Relaxed structures from a DFT study of the reaction Si2H6(g) → SiH3* + SiH3* (dissociative adsorption) at two bonded surface atoms (bare Ge and bare Ge) on otherwise H-covered Si(110)

They can include metastable forms and reference structures, such as a clean host or a free molecule. Learned potentials proposed many of the starting structures, and made any amorphous part.

A slab (Ge2H28Si60), relaxed in r2SCAN+rVV10 with the first 24 atoms held:
90
Lattice="11.5311 0 0 0 10.8716 0 0 0 27.5" pbc="T T F"
H 0 0.499 6
H 3.844 0.499 6
H 7.687 0.499 6
H 1.922 3.578 6
H 5.766 3.578 6
H 9.609 3.578 6
H 0 5.934 6
H 3.844 5.934 6
H 7.687 5.934 6
H 1.922 9.014 6
H 5.766 9.014 6
H 9.609 9.014 6
Si 0 1.359 7.217
Si 3.844 1.359 7.217
Si 7.687 1.359 7.217
Si 1.922 2.718 7.217
Si 5.766 2.718 7.217
Si 9.609 2.718 7.217
Si 0 6.795 7.217
Si 3.844 6.795 7.217
Si 7.687 6.795 7.217
Si 1.922 8.154 7.217
Si 5.766 8.154 7.217
Si 9.609 8.154 7.217
Si -0.001 0 9.129
Si 3.842 0.004 9.138
Si 1.924 4.073 9.131
Si 5.766 4.084 9.123
Si 9.612 4.079 9.129
Si 0.006 5.435 9.131
Si 3.84 5.437 9.129
Si 7.689 5.435 9.13
Si 1.922 9.516 9.129
Si 5.761 9.514 9.131
Si 9.609 9.513 9.129
Si 7.685 10.869 9.128
Si 0.004 1.357 11.049
Si 7.687 1.358 11.046
Si 5.757 2.709 11.031
Si 9.612 2.713 11.042
Si 3.835 6.804 11.042
Si 7.682 6.797 11.047
Si 9.613 8.144 11.041
Si 3.84 1.346 11.076
Si 1.926 2.716 11.051
Si 0.007 6.793 11.052
Si 1.922 8.171 11.056
Si 5.76 8.156 11.052
Si 5.745 4.117 12.932
Si 7.697 10.837 12.944
Si 0.007 0.006 12.974
Si 3.867 0.053 13.047
Si 1.917 4.05 12.985
Si 9.609 4.075 12.956
Si 0.007 5.427 12.968
Si 3.811 5.446 12.959
Si 7.693 5.434 12.967
Si 1.946 9.539 12.978
Si 5.751 9.514 12.973
Si 9.631 9.501 12.956
Ge 5.589 2.409 14.598
Si 7.707 1.338 14.854
Si 11.528 1.386 14.877
Si 1.958 2.667 14.881
Si 9.6 2.714 14.865
Si 0.005 6.799 14.874
Si 3.836 6.809 14.874
Si 7.691 6.807 14.871
Si 5.765 8.143 14.885
Si 9.617 8.143 14.871
Si 1.918 8.156 14.88
Ge 3.715 1.038 15.313
H 7.652 0.477 16.076
H 11.502 0.503 16.085
H 1.875 3.581 16.068
H 9.578 3.586 16.079
H 5.778 3.792 16.085
H 0.007 5.934 16.093
H 3.823 5.921 16.079
H 7.71 5.93 16.084
H 1.908 9.006 16.109
H 5.775 9.004 16.106
H 9.609 9.019 16.083
Si 6.072 3.827 17.582
H 7.536 3.621 17.707
H 5.715 5.204 18.003
H 5.368 0.839 18.423
H 3.406 2.294 18.403
Si 4.849 2.194 18.723
H 5.048 2.483 20.169

A slab (Ge2H28Si60), relaxed in r2SCAN+rVV10 with the first 24 atoms held:
90
Lattice="11.5311 0 0 0 10.8716 0 0 0 27.5" pbc="T T F"
H 0 0.499 6
H 3.844 0.499 6
H 7.687 0.499 6
H 1.922 3.578 6
H 5.766 3.578 6
H 9.609 3.578 6
H 0 5.934 6
H 3.844 5.934 6
H 7.687 5.934 6
H 1.922 9.014 6
H 5.766 9.014 6
H 9.609 9.014 6
Si 0 1.359 7.217
Si 3.844 1.359 7.217
Si 7.687 1.359 7.217
Si 1.922 2.718 7.217
Si 5.766 2.718 7.217
Si 9.609 2.718 7.217
Si 0 6.795 7.217
Si 3.844 6.795 7.217
Si 7.687 6.795 7.217
Si 1.922 8.154 7.217
Si 5.766 8.154 7.217
Si 9.609 8.154 7.217
Si -0.001 0 9.13
Si 3.842 0.005 9.14
Si 1.924 4.072 9.131
Si 5.765 4.083 9.127
Si 9.612 4.08 9.129
Si 0.006 5.434 9.13
Si 3.84 5.436 9.129
Si 7.689 5.435 9.13
Si 1.922 9.516 9.129
Si 5.761 9.514 9.13
Si 9.609 9.513 9.129
Si 7.685 10.869 9.124
Si 0.003 1.358 11.049
Si 7.688 1.361 11.038
Si 5.757 2.71 11.042
Si 9.612 2.716 11.043
Si 3.835 6.801 11.042
Si 7.681 6.796 11.048
Si 9.615 8.14 11.038
Si 5.759 8.154 11.048
Si 3.839 1.348 11.078
Si 1.925 2.718 11.052
Si 0.008 6.79 11.05
Si 1.921 8.169 11.055
Si 7.7 10.829 12.921
Si 0.004 0.007 12.974
Si 3.862 0.05 13.045
Si 1.917 4.051 12.987
Si 5.747 4.117 12.952
Si 9.608 4.078 12.96
Si 0.007 5.427 12.969
Si 3.812 5.447 12.963
Si 7.693 5.438 12.972
Si 1.941 9.538 12.975
Si 5.75 9.518 12.963
Si 9.633 9.495 12.953
Ge 5.601 2.391 14.607
Si 7.718 1.315 14.831
Si 11.526 1.386 14.878
Si 1.958 2.667 14.883
Si 9.595 2.71 14.865
Si 0.005 6.8 14.875
Si 3.838 6.824 14.868
Si 7.686 6.81 14.876
Si 9.615 8.142 14.874
Si 1.915 8.162 14.879
Si 5.767 8.156 14.876
Ge 3.713 1.034 15.309
H 7.687 0.434 16.036
H 11.501 0.502 16.086
H 1.873 3.579 16.071
H 9.544 3.568 16.09
H 0.009 5.934 16.093
H 3.838 5.943 16.076
H 7.684 5.932 16.089
H 1.903 9.014 16.106
H 5.775 9.021 16.096
H 9.613 9.023 16.082
H 5.936 3.567 16.25
Si 5.517 3.599 17.717
H 4.218 4.309 17.737
H 6.171 0.465 17.935
H 6.557 4.436 18.368
Si 5.363 1.461 18.674
H 3.949 1.033 18.762
H 5.906 1.599 20.053
